Relaxed point defects in WFe5Sr9O21 (Cm)

Each is one defect in a periodic cell, named by the atoms that it adds and removes. Nearby atoms may have rearranged, and its site needn't be the most stable one. Unless it was free, the lattice is the bulk crystal's, which may come from another functional.

One O vacancy (Fe15O62Sr27W3, net moment 38 μB), relaxed in r2SCAN+U:
107
Lattice="-2.7596 0 10.1554 5.5173 -8.2685 10.1554 5.5173 8.2685 10.1554" pbc="T T T"
W -0.014 0 1.977
O 0.033 0 3.947
O 2.759 0 6.188
Sr 2.748 -2.755 6.479
Sr -0.013 0 6.506
Sr 2.748 2.755 6.479
Fe 2.758 0 8.085
O 4.142 -4.12 8.224
O 4.142 4.12 8.224
O 1.408 -1.336 8.377
O 4.092 -1.342 8.42
O 1.408 1.336 8.377
O 4.092 1.342 8.42
O 2.805 -5.527 10.095
Sr 2.669 -2.877 10.119
Sr -0.039 0 10.117
Sr 2.669 2.877 10.119
O 2.805 5.527 10.095
O 1.425 -1.351 11.946
O 1.425 1.351 11.946
O 4.164 -1.369 11.991
O 4.164 1.369 11.991
O 1.355 -4.135 12.091
O 4.162 -4.088 12.138
W 5.509 -2.756 12.122
Fe 0.064 -2.738 12.15
O -1.42 -1.346 12.132
O -1.42 1.346 12.132
Fe 0.064 2.738 12.15
W 5.509 2.756 12.122
O 1.355 4.135 12.091
O 4.162 4.088 12.138
O 4.185 -6.914 12.178
Fe 2.692 -5.516 12.169
Fe 2.692 5.516 12.169
O 4.185 6.914 12.178
Fe 2.722 0 12.33
Sr 2.655 -2.786 13.938
Sr 0.054 0 13.924
Sr 2.655 2.786 13.938
Sr 5.508 -5.525 13.988
Sr 5.549 0 13.991
Sr 5.508 5.525 13.988
O 0.022 -2.697 14.137
O 5.42 -2.683 14.088
O 0.022 2.697 14.137
O 5.42 2.683 14.088
O 2.766 -5.484 14.175
O 2.767 0 14.201
O 2.766 5.484 14.175
O 5.566 -5.569 16.446
O 8.247 -2.769 16.42
O 2.685 -2.674 16.354
O 5.506 0 16.431
O 2.685 2.674 16.354
O 8.247 2.769 16.42
O 5.566 5.569 16.446
Sr 2.753 -5.519 16.62
Sr 2.755 0 16.643
Sr 8.258 0 16.634
Sr 2.753 5.519 16.62
Sr 5.509 -2.742 16.657
Sr 5.509 2.742 16.657
O 4.121 -4.128 18.322
Fe 2.738 -2.748 18.284
Fe 2.738 2.748 18.284
O 4.121 4.128 18.322
O 4.125 -6.901 18.4
Fe 5.495 -5.508 18.38
O 6.881 -4.132 18.395
Fe 8.281 -2.751 18.357
O 4.125 -1.38 18.389
O 6.877 -1.371 18.386
O 9.659 -1.368 18.352
Fe 5.503 0 18.36
O 4.125 1.38 18.389
O 6.877 1.371 18.386
O 9.659 1.368 18.352
Fe 8.281 2.751 18.357
O 6.881 4.132 18.395
Fe 5.495 5.508 18.38
O 4.125 6.901 18.4
Sr 2.741 -5.515 20.19
Sr 2.875 0 20.23
Sr 2.741 5.515 20.19
O 5.421 -5.456 20.279
Sr 5.596 -2.748 20.271
O 5.475 0 20.274
Sr 8.18 0 20.259
Sr 5.596 2.748 20.271
O 5.421 5.456 20.279
O 2.834 -2.813 20.404
O 11.003 0 20.406
O 2.834 2.813 20.404
O 4.083 -1.401 22.32
O 6.884 -1.378 22.261
Fe 5.572 0 22.338
O 4.083 1.401 22.32
O 6.884 1.378 22.261
O 4.072 -4.101 22.397
O 4.072 4.101 22.397
Sr 5.619 -2.755 24.093
Sr 8.173 0 24.081
Sr 5.619 2.755 24.093
O 5.486 0 24.327
O 8.309 0 26.474
Fe 8.262 0 28.406
